Relaxed structures from a DFT study of these cases:
- a 2-atom In cluster on graphene
- a single In adatom on graphene
- a 3-atom In cluster on graphene
- a 4-atom In cluster on graphene
- a 5-atom In cluster on graphene
- a 6-atom In cluster on graphene

They can include metastable forms and reference structures, such as a clean host or a free molecule. Learned potentials proposed many of the starting structures, and made any amorphous part.

A slab (C50In5, net moment 1.3 μB), relaxed in rev-vdW-DF2:
55
Lattice="12.3195 0 0 6.1598 10.669 0 0 0 18.5679" pbc="T T F"
C 0 0 2.014
C 2.464 0 2.013
C 4.927 0 2.003
C 7.391 0.001 2.002
C 9.856 0 2.011
C 1.232 0.711 2.019
C 3.696 0.711 2.01
C 6.159 0.711 1.999
C 8.624 0.711 2.008
C 11.088 0.711 2.017
C 1.232 2.134 2.025
C 3.696 2.133 2.012
C 6.159 2.133 1.994
C 8.624 2.134 2.004
C 11.087 2.133 2.018
C 2.464 2.844 2.026
C 4.928 2.844 2.001
C 7.392 2.844 1.994
C 9.856 2.845 2.009
C 12.319 2.844 2.024
C 2.463 4.267 2.029
C 4.928 4.266 2.004
C 7.393 4.267 1.988
C 9.856 4.267 2
C 12.319 4.266 2.022
C 3.696 4.979 2.016
C 6.16 4.979 1.993
C 8.625 4.979 1.987
C 11.087 4.979 2.01
C 13.55 4.978 2.028
C 3.697 6.402 2.009
C 6.16 6.401 1.997
C 8.625 6.401 1.994
C 11.086 6.401 2.002
C 13.55 6.401 2.021
C 4.928 7.114 2.002
C 7.392 7.113 2.002
C 9.856 7.113 1.998
C 12.317 7.114 2.005
C 14.784 7.114 2.016
C 4.929 8.537 2.006
C 7.392 8.536 2.004
C 9.855 8.535 2.002
C 12.317 8.536 1.996
C 14.784 8.537 2.012
C 6.161 9.248 2.004
C 8.623 9.247 2.006
C 11.086 9.247 1.999
C 13.55 9.248 2.004
C 16.017 9.248 2.009
In 13.77 7.574 5.248
In 6.369 3.978 5.398
In 7.359 6.792 5.44
In 3.515 4.596 5.488
In 4.499 7.366 5.565

A slab (C50In5, net moment 0.3 μB), relaxed in PBEsol:
55
Lattice="12.294 0 0 6.147 10.6469 0 0 0 18.5294" pbc="T T F"
C 2.462 0.003 1.972
C 4.917 -0.001 1.957
C 7.372 0 1.988
C 1.235 0.713 1.996
C 3.69 0.711 1.956
C 6.144 0.711 1.969
C 8.6 0.713 2.03
C 1.232 2.131 1.985
C 3.688 2.13 1.964
C 6.146 2.13 1.978
C 8.603 2.134 2.013
C 2.46 2.84 1.97
C 4.918 2.839 1.976
C 7.375 2.841 1.991
C 9.832 2.842 2.027
C 12.297 2.842 2.017
C 2.458 4.259 1.98
C 4.917 4.258 1.993
C 7.377 4.259 1.995
C 9.835 4.26 2.008
C 12.295 4.261 1.998
C 3.687 4.966 1.995
C 6.147 4.966 2.002
C 8.606 4.968 1.999
C 11.065 4.969 2
C 13.524 4.97 1.984
C 6.151 6.384 2.025
C 8.608 6.387 1.997
C 11.064 6.388 1.985
C 13.522 6.388 1.981
C 15.979 6.385 2.018
C 7.379 7.094 2.013
C 9.836 7.098 1.986
C 12.293 7.098 1.976
C 14.751 7.096 1.998
C 7.381 8.514 2.027
C 9.837 8.517 1.976
C 12.293 8.517 1.966
C 14.748 8.515 2.008
C 8.609 9.228 1.993
C 11.065 9.227 1.961
C 13.521 9.226 1.979
C 0.005 0.002 2.064
C 9.833 0 2.071
C 11.065 0.712 2.078
C 11.064 2.133 2.052
C 4.918 7.092 2.057
C 4.918 8.517 2.079
C 6.151 9.227 2.068
C 15.979 9.225 2.062
In 4.881 7.762 5.008
In 15.2 10.498 4.956
In 11.587 1.451 5.123
In 7.146 9.696 5.08
In 16.632 9.519 7.177

A slab (C50In5, net moment 0.5 μB), relaxed in rev-vdW-DF2:
55
Lattice="12.3195 0 0 6.1598 10.669 0 0 0 18.5679" pbc="T T F"
C 0.003 0.001 2.014
C 2.466 0.002 1.981
C 4.928 0 1.992
C 7.389 -0.001 1.993
C 9.855 0 2.017
C 1.235 0.713 1.985
C 3.697 0.712 1.986
C 6.158 0.712 1.995
C 8.621 0.713 2.006
C 11.088 0.712 2.025
C 1.234 2.135 1.991
C 3.696 2.134 1.996
C 6.159 2.134 2.005
C 8.622 2.136 2.008
C 11.087 2.136 2.026
C 2.465 2.845 1.996
C 4.928 2.846 2.007
C 7.391 2.845 2.009
C 9.854 2.847 2.02
C 12.322 2.846 2.013
C 2.464 4.268 2.007
C 4.928 4.268 2.013
C 7.392 4.268 2.015
C 9.855 4.268 2.023
C 12.32 4.269 2.016
C 3.695 4.978 2.011
C 6.16 4.978 2.014
C 8.623 4.979 2.019
C 11.088 4.979 2.022
C 13.552 4.979 2.011
C 6.162 6.4 2.013
C 8.624 6.401 2.014
C 11.087 6.401 2.017
C 13.55 6.401 2.006
C 16.013 6.4 2.011
C 4.927 7.111 2.022
C 7.393 7.111 2.008
C 9.856 7.112 2.013
C 12.319 7.112 2.007
C 14.781 7.111 2.002
C 4.927 8.536 2.021
C 7.394 8.533 2.009
C 9.857 8.535 2.002
C 12.318 8.534 1.996
C 14.78 8.534 1.997
C 6.161 9.246 2.017
C 8.626 9.247 1.997
C 11.088 9.247 1.996
C 13.549 9.245 1.989
C 16.013 9.245 2.014
In 11.548 1.429 5.245
In 4.923 7.635 5.216
In 7.194 9.663 5.218
In 15.112 10.456 5.171
In 16.675 9.472 7.387

A slab (C50In6), relaxed in r2SCAN+rVV10:
56
Lattice="12.2745 0 0 6.1372 10.63 0 0 0 18.5" pbc="T T F"
C 12.274 8.503 1.95
C -0.001 -0.001 2.017
C 2.454 0 2.018
C 4.91 0 1.998
C 7.364 -0.001 1.986
C 9.818 0 1.997
C 1.228 0.709 2.027
C 3.683 0.71 2.018
C 6.139 0.709 2.001
C 8.593 0.709 2
C 11.048 0.709 2.016
C 1.226 2.126 2.027
C 3.681 2.126 2.025
C 6.137 2.125 2.021
C 8.592 2.125 2.02
C 11.046 2.126 2.023
C 2.455 2.835 2.022
C 4.911 2.835 2.025
C 7.366 2.835 2.025
C 9.821 2.835 2.024
C 12.276 2.836 2.021
C 2.453 4.251 2.004
C 4.909 4.251 2.018
C 7.364 4.251 2.027
C 9.819 4.252 2.018
C 12.274 4.252 2.003
C 3.683 4.961 2
C 6.138 4.961 2.018
C 8.593 4.961 2.019
C 11.048 4.961 1.999
C 13.503 4.961 1.989
C 6.137 6.377 2.005
C 8.591 6.378 2.005
C 11.046 6.378 1.978
C 13.501 6.378 1.959
C 15.955 6.378 1.977
C 4.911 7.087 1.984
C 7.366 7.087 2.007
C 9.819 7.087 1.983
C 12.276 7.088 1.953
C 14.729 7.088 1.951
C 4.909 8.504 1.982
C 7.364 8.503 2.007
C 9.818 8.503 1.984
C 14.727 8.503 1.952
C 6.138 9.213 2.003
C 8.592 9.213 2.005
C 11.048 9.213 1.976
C 13.503 9.213 1.957
C 15.957 9.213 1.976
In 4.463 6.443 5.463
In 11.085 6.4 5.544
In 10.617 9.275 5.46
In 16.268 9.323 5.532
In 13.477 9.278 5.842
In 13.875 6.439 5.85

A slab (C50In6), relaxed in r2SCAN+rVV10:
56
Lattice="12.2745 0 0 6.1372 10.63 0 0 0 18.5" pbc="T T F"
C 0 -0.001 1.992
C 4.91 0 2.012
C 7.365 0 2.01
C 9.819 0 2
C 1.227 0.707 1.983
C 3.682 0.708 2.002
C 6.137 0.709 2.017
C 8.592 0.709 2.011
C 11.047 0.708 1.995
C 1.228 2.126 1.973
C 3.683 2.127 1.997
C 6.137 2.127 2.021
C 8.592 2.127 2.016
C 11.047 2.126 1.992
C 2.455 2.835 1.978
C 4.91 2.835 2.01
C 7.365 2.835 2.024
C 9.819 2.835 2.006
C 12.275 2.835 1.977
C 2.454 4.252 1.972
C 4.91 4.252 2.009
C 7.365 4.252 2.026
C 9.82 4.252 2.007
C 12.275 4.253 1.977
C 3.682 4.96 1.989
C 6.137 4.96 2.021
C 8.592 4.961 2.022
C 11.047 4.961 1.992
C 13.502 4.96 1.965
C 3.682 6.377 1.987
C 6.138 6.378 2.018
C 8.593 6.378 2.021
C 11.046 6.377 1.994
C 13.502 6.377 1.971
C 4.91 7.086 2.001
C 7.365 7.087 2.022
C 9.82 7.086 2.012
C 12.274 7.086 1.987
C 14.729 7.086 1.976
C 4.91 8.505 2
C 7.365 8.504 2.015
C 9.82 8.504 2.014
C 12.274 8.504 1.997
C 14.729 8.505 1.984
C 6.138 9.213 2.006
C 8.592 9.212 2.01
C 11.047 9.213 2.008
C 13.502 9.214 1.993
C 15.957 9.213 1.994
C 8.592 10.629 1.995
In 16.146 7.247 5.447
In 2.654 1.749 5.481
In 12.036 2.152 5.455
In 13.251 7.644 5.478
In 3.239 4.487 5.846
In 12.691 4.904 5.851

A slab (C50In6), relaxed in r2SCAN+rVV10:
56
Lattice="12.2745 0 0 6.1372 10.63 0 0 0 18.5" pbc="T T F"
C 0 0 2.017
C 2.455 0 2.017
C 4.911 0.001 1.999
C 7.365 0 1.989
C 9.819 0 1.998
C 1.227 0.709 2.026
C 3.682 0.709 2.018
C 6.138 0.709 2.004
C 8.591 0.709 2.003
C 11.047 0.709 2.017
C 1.228 2.126 2.027
C 3.682 2.126 2.026
C 6.138 2.126 2.022
C 8.592 2.126 2.022
C 11.047 2.126 2.025
C 2.455 2.835 2.023
C 4.91 2.835 2.026
C 7.365 2.834 2.027
C 9.819 2.834 2.025
C 12.275 2.835 2.023
C 2.454 4.252 2.004
C 4.91 4.252 2.018
C 7.365 4.252 2.026
C 9.82 4.252 2.018
C 12.275 4.252 2.004
C 3.682 4.96 2
C 6.137 4.961 2.018
C 8.592 4.961 2.017
C 11.048 4.96 1.999
C 13.502 4.961 1.99
C 3.682 6.378 1.977
C 6.138 6.378 2.002
C 8.592 6.378 2.002
C 11.048 6.378 1.976
C 13.502 6.378 1.96
C 4.91 7.087 1.981
C 7.365 7.087 2.004
C 9.819 7.087 1.981
C 12.275 7.087 1.952
C 14.728 7.088 1.952
C 4.911 8.504 1.981
C 7.365 8.504 2.004
C 9.819 8.504 1.981
C 12.275 8.503 1.951
C 14.729 8.503 1.951
C 6.138 9.212 2.002
C 8.592 9.213 2.002
C 11.047 9.213 1.976
C 13.502 9.212 1.96
C 15.956 9.212 1.976
In 10.705 6.303 5.485
In 4.078 6.377 5.482
In 10.654 9.229 5.482
In 16.303 9.306 5.479
In 13.48 9.228 5.848
In 13.527 6.383 5.851

A slab (C50In6, net moment 2 μB), relaxed in r2SCAN+rVV10:
56
Lattice="12.2745 0 0 6.1372 10.63 0 0 0 18.5" pbc="T T F"
C 0 0 1.961
C 2.455 0.001 1.989
C 4.91 0 2.013
C 7.365 0 2.002
C 9.82 0 1.972
C 1.228 0.709 1.978
C 3.682 0.709 2.006
C 6.137 0.709 2.016
C 8.592 0.709 1.998
C 11.047 0.708 1.972
C 1.228 2.126 1.994
C 3.682 2.126 2.011
C 6.137 2.126 2.022
C 8.592 2.126 2.015
C 11.047 2.126 1.996
C 2.455 2.834 2.006
C 4.91 2.835 2.02
C 7.365 2.835 2.024
C 9.82 2.834 2.014
C 12.275 2.835 2
C 2.455 4.252 2.007
C 4.91 4.252 2.015
C 7.365 4.252 2.024
C 9.82 4.252 2.024
C 12.275 4.252 2.013
C 3.682 4.961 2.004
C 6.137 4.961 2.014
C 8.592 4.961 2.024
C 11.047 4.96 2.02
C 13.502 4.961 2.008
C 3.682 6.378 1.985
C 6.138 6.378 1.995
C 8.592 6.378 2.015
C 11.047 6.378 2.02
C 13.502 6.378 2.001
C 4.91 7.087 1.977
C 7.365 7.087 1.996
C 9.819 7.087 2.016
C 12.274 7.086 2.01
C 14.729 7.086 1.981
C 4.91 8.505 1.958
C 7.365 8.504 1.98
C 9.82 8.504 2.008
C 12.274 8.504 2.006
C 14.729 8.503 1.973
C 6.137 9.213 1.96
C 8.593 9.213 1.992
C 11.047 9.213 2.011
C 13.502 9.212 1.992
C 15.956 9.212 1.96
In 4.403 7.437 5.54
In 6.881 9.173 5.576
In 15.041 9.798 5.594
In 11.369 0.895 5.668
In 5.662 8.232 8.15
In 16.258 10.569 8.233

A slab (C50In6, net moment 2 μB), relaxed in r2SCAN+rVV10:
56
Lattice="12.2745 0 0 6.1372 10.63 0 0 0 18.5" pbc="T T F"
C 0 -0.001 1.97
C 2.455 0 1.984
C 4.91 0 2.013
C 7.365 0 2.01
C 9.819 0 1.981
C 1.228 0.708 1.982
C 3.682 0.709 2.004
C 6.137 0.709 2.019
C 8.592 0.709 2.004
C 11.047 0.709 1.981
C 1.228 2.126 2.001
C 3.682 2.126 2.012
C 6.137 2.126 2.021
C 8.592 2.126 2.016
C 11.047 2.126 2.003
C 2.455 2.835 2.009
C 4.91 2.835 2.017
C 7.365 2.835 2.021
C 9.82 2.834 2.015
C 12.274 2.834 2.009
C 2.455 4.252 2.01
C 4.91 4.253 2.009
C 7.365 4.252 2.016
C 9.82 4.252 2.021
C 12.274 4.252 2.017
C 3.682 4.961 2.001
C 6.137 4.961 2.003
C 8.592 4.961 2.016
C 11.047 4.96 2.021
C 13.502 4.961 2.013
C 3.682 6.378 1.984
C 6.137 6.378 1.98
C 8.592 6.378 2.003
C 11.047 6.378 2.019
C 13.502 6.378 2.008
C 4.91 7.087 1.969
C 7.365 7.087 1.98
C 9.819 7.087 2.011
C 12.274 7.087 2.015
C 14.729 7.087 1.989
C 4.91 8.504 1.955
C 7.365 8.504 1.969
C 9.82 8.504 2.002
C 12.274 8.504 2.012
C 14.729 8.504 1.985
C 6.137 9.212 1.955
C 8.592 9.213 1.982
C 11.047 9.213 2.012
C 13.503 9.212 2.003
C 15.957 9.213 1.97
In 0.266 0.273 5.601
In 5.273 6.888 5.624
In 7.874 8.433 5.606
In 16.077 9.358 5.616
In 6.582 7.676 8.214
In 17.388 10.143 8.205

A slab (C50In6), relaxed in PBEsol:
56
Lattice="12.294 0 0 6.147 10.6469 0 0 0 18.5294" pbc="T T F"
C 0 -0.001 1.998
C 2.458 -0.001 2
C 4.918 -0.001 2.006
C 7.377 0.001 2.002
C 9.835 0.001 2.001
C 1.229 0.709 1.996
C 3.688 0.709 2.006
C 6.147 0.71 2.006
C 8.606 0.71 2.005
C 11.065 0.71 2.003
C 1.23 2.13 1.996
C 3.689 2.129 2.006
C 6.148 2.129 2.01
C 8.607 2.13 2.011
C 11.064 2.13 2.006
C 2.459 2.84 1.998
C 4.919 2.839 2.007
C 7.377 2.839 2.013
C 9.835 2.841 2.01
C 12.295 2.841 2.002
C 2.459 4.259 1.993
C 4.918 4.258 2.007
C 7.376 4.258 2.015
C 9.835 4.26 2.009
C 12.295 4.261 2
C 3.689 4.968 2.002
C 6.147 4.968 2.013
C 8.605 4.968 2.013
C 11.065 4.97 2.003
C 13.525 4.969 1.99
C 3.688 6.388 2
C 6.147 6.387 2.012
C 8.605 6.388 2.011
C 11.064 6.389 2.001
C 13.524 6.388 1.991
C 4.918 7.098 2.008
C 7.376 7.097 2.012
C 9.834 7.098 2.006
C 12.293 7.098 1.999
C 14.753 7.099 1.991
C 4.917 8.518 2.002
C 7.376 8.516 2.005
C 9.834 8.517 2.005
C 12.294 8.518 2.001
C 14.753 8.519 1.991
C 6.147 9.227 2.002
C 8.605 9.227 2.004
C 11.063 9.227 2.004
C 13.523 9.229 1.994
C 15.982 9.229 1.996
In 2.653 1.721 5.548
In 12.061 2.131 5.525
In 16.152 7.207 5.519
In 13.264 7.612 5.555
In 3.232 4.454 5.967
In 12.701 4.877 5.971

A slab (C50In6), relaxed in rev-vdW-DF2:
56
Lattice="12.3195 0 0 6.1598 10.669 0 0 0 18.5679" pbc="T T F"
C 0 -0.001 1.999
C 4.928 0 2.015
C 7.392 0.001 2.021
C 9.856 0.001 2.011
C 1.232 0.711 1.987
C 3.696 0.711 2.004
C 6.16 0.711 2.025
C 8.624 0.712 2.023
C 11.088 0.711 2.003
C 1.232 2.134 1.975
C 3.696 2.134 1.999
C 6.16 2.134 2.028
C 8.624 2.134 2.029
C 11.087 2.134 2
C 2.464 2.845 1.98
C 4.928 2.845 2.014
C 7.392 2.845 2.035
C 9.855 2.847 2.017
C 12.32 2.846 1.982
C 2.463 4.268 1.978
C 4.928 4.267 2.014
C 7.391 4.267 2.036
C 9.856 4.269 2.017
C 12.32 4.269 1.984
C 3.696 4.978 1.995
C 6.16 4.978 2.03
C 8.623 4.979 2.032
C 11.088 4.979 2
C 13.552 4.979 1.971
C 3.695 6.401 1.995
C 6.16 6.4 2.027
C 8.624 6.401 2.03
C 11.087 6.402 2.001
C 13.551 6.401 1.978
C 4.928 7.113 2.01
C 7.392 7.112 2.03
C 9.855 7.112 2.018
C 12.319 7.112 1.994
C 14.783 7.113 1.984
C 4.928 8.536 2.01
C 7.392 8.535 2.021
C 9.855 8.535 2.017
C 12.319 8.536 2.004
C 14.783 8.537 1.994
C 6.16 9.246 2.013
C 8.623 9.246 2.014
C 11.087 9.246 2.012
C 13.551 9.248 2.003
C 16.015 9.248 2.005
C 8.623 10.668 1.999
In 2.726 1.582 5.507
In 12.103 2.075 5.492
In 16.193 7.252 5.468
In 13.25 7.742 5.506
In 3.274 4.417 5.722
In 12.731 4.903 5.761

A slab (C50In6, net moment 2 μB), relaxed in PBEsol:
56
Lattice="12.294 0 0 6.147 10.6469 0 0 0 18.5294" pbc="T T F"
C 0.001 0 1.981
C 2.459 0 1.999
C 4.918 0 2.01
C 7.376 0 2.003
C 9.835 0 1.986
C 1.23 0.71 1.993
C 3.688 0.71 2.008
C 6.147 0.71 2.012
C 8.606 0.71 2
C 11.065 0.71 1.988
C 1.23 2.129 2.002
C 3.688 2.129 2.01
C 6.147 2.13 2.016
C 8.606 2.13 2.01
C 11.065 2.13 2.003
C 2.459 2.839 2.008
C 4.917 2.839 2.016
C 7.376 2.839 2.017
C 9.835 2.84 2.011
C 12.295 2.839 2.007
C 2.459 4.259 2.007
C 4.918 4.259 2.012
C 7.377 4.259 2.017
C 9.835 4.259 2.018
C 12.294 4.259 2.012
C 3.688 4.968 2.005
C 6.147 4.968 2.012
C 8.606 4.969 2.018
C 11.065 4.969 2.015
C 13.523 4.969 2.007
C 3.687 6.388 1.995
C 6.147 6.388 2
C 8.606 6.388 2.013
C 11.065 6.388 2.014
C 13.523 6.388 2.001
C 4.918 7.098 1.991
C 7.377 7.097 2.002
C 9.836 7.098 2.013
C 12.294 7.098 2.006
C 14.752 7.098 1.988
C 4.917 8.518 1.977
C 7.377 8.517 1.996
C 9.835 8.518 2.009
C 12.294 8.518 2.004
C 14.753 8.517 1.984
C 6.147 9.228 1.98
C 8.606 9.227 2.002
C 11.065 9.227 2.009
C 13.523 9.227 1.996
C 15.982 9.227 1.977
In 4.475 7.5 5.638
In 6.946 9.235 5.672
In 15.13 9.86 5.692
In 11.446 0.942 5.761
In 5.726 8.297 8.248
In 16.348 10.637 8.326

A slab (C50In6, net moment 2 μB), relaxed in rev-vdW-DF2:
56
Lattice="12.3195 0 0 6.1598 10.669 0 0 0 18.5679" pbc="T T F"
C 0.001 0 1.972
C 2.464 0 2.002
C 4.928 0 2.021
C 7.391 0 2.007
C 9.856 0 1.98
C 1.233 0.711 1.989
C 3.696 0.711 2.017
C 6.16 0.711 2.021
C 8.624 0.711 2.001
C 11.088 0.711 1.981
C 1.232 2.134 2.004
C 3.696 2.134 2.02
C 6.16 2.134 2.028
C 8.624 2.134 2.018
C 11.088 2.134 2.003
C 2.464 2.845 2.015
C 4.928 2.845 2.027
C 7.392 2.845 2.028
C 9.856 2.845 2.018
C 12.32 2.845 2.008
C 2.464 4.268 2.014
C 4.928 4.268 2.021
C 7.392 4.268 2.029
C 9.856 4.268 2.028
C 12.319 4.268 2.018
C 3.696 4.979 2.01
C 6.16 4.979 2.021
C 8.623 4.979 2.029
C 11.088 4.979 2.025
C 13.551 4.979 2.014
C 3.695 6.401 1.992
C 6.16 6.402 2.004
C 8.624 6.402 2.023
C 11.088 6.402 2.025
C 13.551 6.401 2.005
C 4.928 7.113 1.988
C 7.392 7.112 2.007
C 9.855 7.113 2.024
C 12.319 7.113 2.015
C 14.783 7.113 1.985
C 4.928 8.536 1.969
C 7.392 8.535 1.994
C 9.855 8.535 2.018
C 12.319 8.535 2.011
C 14.783 8.535 1.977
C 6.16 9.247 1.973
C 8.624 9.247 2.005
C 11.088 9.246 2.019
C 13.551 9.246 1.996
C 16.015 9.246 1.968
In 11.339 0.99 5.612
In 4.338 7.484 5.61
In 6.868 9.26 5.631
In 14.966 9.88 5.56
In 10.028 0.096 8.223
In 5.564 8.379 8.257
